Relaxed surfaces of Ce2Mg2Zn15 (R-3m)

Miller indices refer to the conventional cell with roughly a = 9.1 Å, c = 13.4 Å. A slab's termination, or an adsorbate's site, needn't be the most stable one. Unless it was free, the lattice is the bulk crystal's, which may come from another functional.

A (0001) slab with H added as an adsorbate (Ce8HMg8Zn60), relaxed in RPBE with the first 38 atoms held:
77
Lattice="9.2437 0 0 0 16.0479 0 0 0 23.3927" pbc="T T F"
Mg 0 0.003 6.395
Mg 4.622 8.027 6.395
Zn 4.622 0.161 7.292
Zn 0 2.624 7.293
Zn 2.453 3.93 7.293
Zn 6.791 3.93 7.293
Zn 2.357 6.717 7.299
Zn 6.887 6.717 7.299
Zn 0 8.185 7.292
Zn 4.622 10.648 7.293
Zn 2.169 11.954 7.293
Zn 7.075 11.954 7.293
Zn 2.265 14.741 7.299
Zn 6.979 14.741 7.299
Zn 2.292 1.328 7.646
Zn 6.951 1.328 7.646
Zn 4.622 5.374 7.648
Zn 2.33 9.352 7.646
Zn 6.914 9.352 7.646
Zn 0 13.398 7.648
Mg 0 5.349 7.822
Mg 4.622 13.373 7.822
Ce 4.622 2.677 9.571
Ce 0 10.701 9.571
Zn 1.359 2.992 9.681
Zn 7.885 2.992 9.681
Zn 2.716 5.351 9.681
Zn 6.528 5.351 9.681
Zn 1.359 7.71 9.681
Zn 7.885 7.71 9.681
Zn 3.263 11.016 9.681
Zn 5.981 11.016 9.681
Zn 1.906 13.375 9.681
Zn 7.338 13.375 9.681
Zn 3.263 15.734 9.681
Zn 5.981 15.734 9.681
Ce 0 0.001 9.791
Ce 4.622 8.025 9.791
Mg 0 5.347 10.893
Mg 4.619 13.377 10.896
Zn 2.265 1.315 11.701
Zn 6.982 1.307 11.728
Zn 4.623 5.396 11.704
Zn 2.365 9.329 11.724
Zn 6.882 9.328 11.723
Zn 9.242 13.441 11.719
Zn 4.616 0.022 11.98
Zn 2.333 3.998 11.977
Zn 6.923 4.007 11.992
Zn 0.002 8.032 11.989
Zn 2.296 12.031 11.977
Zn 6.95 12.025 11.972
Zn 9.241 2.621 12.169
Zn 2.362 6.71 12.181
Zn 6.878 6.713 12.192
Zn 4.624 10.657 12.169
Zn 2.269 14.744 12.209
Zn 6.96 14.733 12.189
Mg 4.617 2.694 13.151
Mg 0.002 10.69 13.162
Ce 4.64 8.051 14.026
Ce 9.209 16.017 14.025
Ce 0.021 5.341 14.202
Ce 4.619 13.388 14.206
Zn 1.728 2.55 14.337
Zn 3.296 5.237 14.343
Zn 2.78 10.686 14.336
Zn 6.481 10.688 14.339
Zn 1.356 13.098 14.339
Zn 7.873 13.087 14.339
Zn 3.218 0.305 14.368
Zn 5.993 0.308 14.353
Zn 7.378 2.66 14.363
Zn 5.996 5.099 14.375
Zn 1.406 8.31 14.36
Zn 7.847 8.299 14.359
H 1.939 4.224 15.122

A (0001) slab with H added as an adsorbate (Ce8HMg8Zn60), relaxed in RPBE with the first 38 atoms held:
77
Lattice="9.2437 0 0 0 16.0479 0 0 0 23.3927" pbc="T T F"
Mg 0 0.003 6.395
Mg 4.622 8.027 6.395
Zn 4.622 0.161 7.292
Zn 0 2.624 7.293
Zn 2.453 3.93 7.293
Zn 6.791 3.93 7.293
Zn 2.357 6.717 7.299
Zn 6.887 6.717 7.299
Zn 0 8.185 7.292
Zn 4.622 10.648 7.293
Zn 2.169 11.954 7.293
Zn 7.075 11.954 7.293
Zn 2.265 14.741 7.299
Zn 6.979 14.741 7.299
Zn 2.292 1.328 7.646
Zn 6.951 1.328 7.646
Zn 4.622 5.374 7.648
Zn 2.33 9.352 7.646
Zn 6.914 9.352 7.646
Zn 0 13.398 7.648
Mg 0 5.349 7.822
Mg 4.622 13.373 7.822
Ce 4.622 2.677 9.571
Ce 0 10.701 9.571
Zn 1.359 2.992 9.681
Zn 7.885 2.992 9.681
Zn 2.716 5.351 9.681
Zn 6.528 5.351 9.681
Zn 1.359 7.71 9.681
Zn 7.885 7.71 9.681
Zn 3.263 11.016 9.681
Zn 5.981 11.016 9.681
Zn 1.906 13.375 9.681
Zn 7.338 13.375 9.681
Zn 3.263 15.734 9.681
Zn 5.981 15.734 9.681
Ce 0 0.001 9.791
Ce 4.622 8.025 9.791
Mg 0.003 5.35 10.898
Mg 4.629 13.369 10.891
Zn 2.27 1.31 11.74
Zn 6.984 1.305 11.716
Zn 4.626 5.413 11.712
Zn 2.357 9.343 11.722
Zn 6.864 9.337 11.731
Zn 9.233 13.436 11.759
Zn 4.619 0.001 12.007
Zn 2.329 4.005 11.979
Zn 6.939 4.004 11.987
Zn 9.24 8.045 11.973
Zn 2.29 12.048 12.003
Zn 6.935 12.034 11.983
Zn 2.252 14.748 12.022
Zn 0.012 2.604 12.177
Zn 2.358 6.717 12.191
Zn 6.89 6.714 12.192
Zn 4.607 10.66 12.181
Zn 6.981 14.743 12.206
Mg 4.651 2.686 13.164
Mg 9.214 10.705 13.169
Ce 4.618 8.021 14.035
Ce 0.126 15.981 14.051
Ce 0.007 5.369 14.206
Ce 4.5 13.439 14.2
Zn 7.454 2.622 14.335
Zn 1.861 2.672 14.341
Zn 3.267 5.081 14.331
Zn 5.998 5.082 14.336
Zn 1.387 8.328 14.33
Zn 7.83 8.338 14.336
Zn 2.767 10.671 14.349
Zn 6.091 0.269 14.354
Zn 3.294 0.374 14.359
Zn 6.416 10.725 14.369
Zn 1.291 13.019 14.363
Zn 7.809 13.12 14.378
H 2.287 14.706 14.841

A (0001) slab with H added as an adsorbate (Ce8HMg8Zn60, net moment 0.1 μB), relaxed in RPBE with the first 38 atoms held:
77
Lattice="9.2437 0 0 0 16.0479 0 0 0 23.3927" pbc="T T F"
Mg 0 0.003 6.395
Mg 4.622 8.027 6.395
Zn 4.622 0.161 7.292
Zn 0 2.624 7.293
Zn 2.453 3.93 7.293
Zn 6.791 3.93 7.293
Zn 2.357 6.717 7.299
Zn 6.887 6.717 7.299
Zn 0 8.185 7.292
Zn 4.622 10.648 7.293
Zn 2.169 11.954 7.293
Zn 7.075 11.954 7.293
Zn 2.265 14.741 7.299
Zn 6.979 14.741 7.299
Zn 2.292 1.328 7.646
Zn 6.951 1.328 7.646
Zn 4.622 5.374 7.648
Zn 2.33 9.352 7.646
Zn 6.914 9.352 7.646
Zn 0 13.398 7.648
Mg 0 5.349 7.822
Mg 4.622 13.373 7.822
Ce 4.622 2.677 9.571
Ce 0 10.701 9.571
Zn 1.359 2.992 9.681
Zn 7.885 2.992 9.681
Zn 2.716 5.351 9.681
Zn 6.528 5.351 9.681
Zn 1.359 7.71 9.681
Zn 7.885 7.71 9.681
Zn 3.263 11.016 9.681
Zn 5.981 11.016 9.681
Zn 1.906 13.375 9.681
Zn 7.338 13.375 9.681
Zn 3.263 15.734 9.681
Zn 5.981 15.734 9.681
Ce 0 0.001 9.791
Ce 4.622 8.025 9.791
Mg 0.006 5.346 10.898
Mg 4.626 13.374 10.894
Zn 2.239 1.314 11.731
Zn 6.978 1.308 11.718
Zn 4.606 5.41 11.743
Zn 2.364 9.335 11.709
Zn 0.007 13.436 11.715
Zn 6.896 9.327 11.751
Zn 4.615 0.012 11.977
Zn 2.303 4.012 11.987
Zn 6.903 4.008 11.989
Zn 6.875 6.712 12.048
Zn 9.242 8.028 12.01
Zn 2.322 12.029 11.991
Zn 6.959 12.03 11.964
Zn 9.223 2.635 12.183
Zn 2.37 6.727 12.209
Zn 4.641 10.627 12.171
Zn 2.266 14.741 12.184
Zn 6.979 14.74 12.187
Mg 4.566 2.652 13.15
Mg 0.034 10.711 13.176
Ce 9.239 16.045 14.033
Ce 4.783 7.962 14.068
Ce 9.09 5.443 14.216
Ce 4.63 13.403 14.202
Zn 3.198 0.309 14.347
Zn 6.012 0.301 14.338
Zn 7.383 2.637 14.345
Zn 5.865 4.942 14.328
Zn 1.498 8.311 14.332
Zn 2.858 10.652 14.333
Zn 6.499 10.728 14.321
Zn 1.383 13.115 14.337
Zn 7.887 13.121 14.326
Zn 1.778 2.711 14.381
Zn 3.159 5.106 14.38
Zn 7.962 8.468 14.363
H 7.126 7.034 14.971

A (0001) slab with NH added as an adsorbate (Ce8HMg8NZn60, net moment 0.1 μB), relaxed in RPBE with the first 38 atoms held:
78
Lattice="9.2437 0 0 0 16.0479 0 0 0 23.3927" pbc="T T F"
Mg 0 0.003 6.395
Mg 4.622 8.027 6.395
Zn 4.622 0.161 7.292
Zn 0 2.624 7.293
Zn 2.453 3.93 7.293
Zn 6.791 3.93 7.293
Zn 2.357 6.717 7.299
Zn 6.887 6.717 7.299
Zn 0 8.185 7.292
Zn 4.622 10.648 7.293
Zn 2.169 11.954 7.293
Zn 7.075 11.954 7.293
Zn 2.265 14.741 7.299
Zn 6.979 14.741 7.299
Zn 2.292 1.328 7.646
Zn 6.951 1.328 7.646
Zn 4.622 5.374 7.648
Zn 2.33 9.352 7.646
Zn 6.914 9.352 7.646
Zn 0 13.398 7.648
Mg 0 5.349 7.822
Mg 4.622 13.373 7.822
Ce 4.622 2.677 9.571
Ce 0 10.701 9.571
Zn 1.359 2.992 9.681
Zn 7.885 2.992 9.681
Zn 2.716 5.351 9.681
Zn 6.528 5.351 9.681
Zn 1.359 7.71 9.681
Zn 7.885 7.71 9.681
Zn 3.263 11.016 9.681
Zn 5.981 11.016 9.681
Zn 1.906 13.375 9.681
Zn 7.338 13.375 9.681
Zn 3.263 15.734 9.681
Zn 5.981 15.734 9.681
Ce 0 0.001 9.791
Ce 4.622 8.025 9.791
Mg 9.23 5.342 10.919
Mg 4.616 13.371 10.895
Zn 2.274 1.319 11.715
Zn 7.009 1.309 11.744
Zn 2.342 9.338 11.749
Zn 6.889 9.334 11.709
Zn 9.236 13.431 11.716
Zn 4.637 5.414 11.774
Zn 2.375 6.726 11.935
Zn 4.629 0.025 11.978
Zn 2.34 4.026 12.005
Zn 6.923 4 11.966
Zn 0.001 8.019 12.022
Zn 2.288 12.03 11.971
Zn 6.917 12.022 12.001
Zn 0.027 2.632 12.177
Zn 6.875 6.729 12.228
Zn 4.603 10.612 12.183
Zn 2.264 14.742 12.167
Zn 6.972 14.732 12.182
Mg 4.657 2.688 13.205
Mg 9.212 10.699 13.199
Ce 0.009 16.041 14.02
Ce 4.388 7.898 14.113
Ce 4.617 13.393 14.198
Zn 3.232 0.284 14.327
Zn 6.052 0.307 14.346
Zn 1.868 2.626 14.328
Ce 0.254 5.486 14.269
Zn 7.743 8.306 14.347
Zn 6.37 10.627 14.342
Zn 2.749 10.724 14.329
Zn 1.362 13.126 14.325
Zn 7.861 13.113 14.343
Zn 7.499 2.722 14.356
Zn 3.379 4.928 14.393
Zn 6.099 5.083 14.355
Zn 1.283 8.479 14.398
N 2.315 6.694 15.065
H 2.359 6.719 16.099

A (0001) slab with NH added as an adsorbate (Ce8HMg8NZn60, net moment 0.2 μB), relaxed in RPBE with the first 38 atoms held:
78
Lattice="9.2437 0 0 0 16.0479 0 0 0 23.3927" pbc="T T F"
Mg 0 0.003 6.395
Mg 4.622 8.027 6.395
Zn 4.622 0.161 7.292
Zn 0 2.624 7.293
Zn 2.453 3.93 7.293
Zn 6.791 3.93 7.293
Zn 2.357 6.717 7.299
Zn 6.887 6.717 7.299
Zn 0 8.185 7.292
Zn 4.622 10.648 7.293
Zn 2.169 11.954 7.293
Zn 7.075 11.954 7.293
Zn 2.265 14.741 7.299
Zn 6.979 14.741 7.299
Zn 2.292 1.328 7.646
Zn 6.951 1.328 7.646
Zn 4.622 5.374 7.648
Zn 2.33 9.352 7.646
Zn 6.914 9.352 7.646
Zn 0 13.398 7.648
Mg 0 5.349 7.822
Mg 4.622 13.373 7.822
Ce 4.622 2.677 9.571
Ce 0 10.701 9.571
Zn 1.359 2.992 9.681
Zn 7.885 2.992 9.681
Zn 2.716 5.351 9.681
Zn 6.528 5.351 9.681
Zn 1.359 7.71 9.681
Zn 7.885 7.71 9.681
Zn 3.263 11.016 9.681
Zn 5.981 11.016 9.681
Zn 1.906 13.375 9.681
Zn 7.338 13.375 9.681
Zn 3.263 15.734 9.681
Zn 5.981 15.734 9.681
Ce 0 0.001 9.791
Ce 4.622 8.025 9.791
Mg 0.002 5.352 10.894
Mg 4.617 13.372 10.932
Zn 2.249 1.31 11.704
Zn 6.992 1.312 11.719
Zn 4.624 5.416 11.715
Zn 2.369 9.337 11.711
Zn 6.879 9.324 11.708
Zn 0.01 13.44 11.719
Zn 4.627 0.037 11.957
Zn 2.324 4.013 11.98
Zn 6.917 4.006 11.971
Zn 0.009 8.035 11.987
Zn 2.282 12.017 11.957
Zn 6.962 12.031 11.963
Zn 0 2.639 12.165
Zn 2.355 6.72 12.196
Zn 6.906 6.709 12.18
Zn 4.622 10.65 12.219
Zn 2.264 14.733 12.234
Zn 6.989 14.742 12.2
Mg 9.24 10.692 13.134
Mg 4.624 2.692 13.156
Ce 9.211 0.046 14.02
Ce 4.66 7.977 14.014
Ce 0 5.362 14.203
Zn 6.007 0.295 14.323
Zn 3.223 0.356 14.282
Zn 1.831 2.68 14.345
Zn 7.388 2.673 14.347
Zn 3.261 5.088 14.342
Zn 5.994 5.073 14.34
Zn 6.537 10.666 14.287
Ce 4.525 13.328 14.308
Zn 1.407 8.284 14.39
Zn 7.877 8.309 14.361
Zn 2.81 10.54 14.382
Zn 7.844 13.122 14.359
Zn 1.255 13.208 14.385
N 2.831 12.341 15.401
H 2.531 12.163 16.367
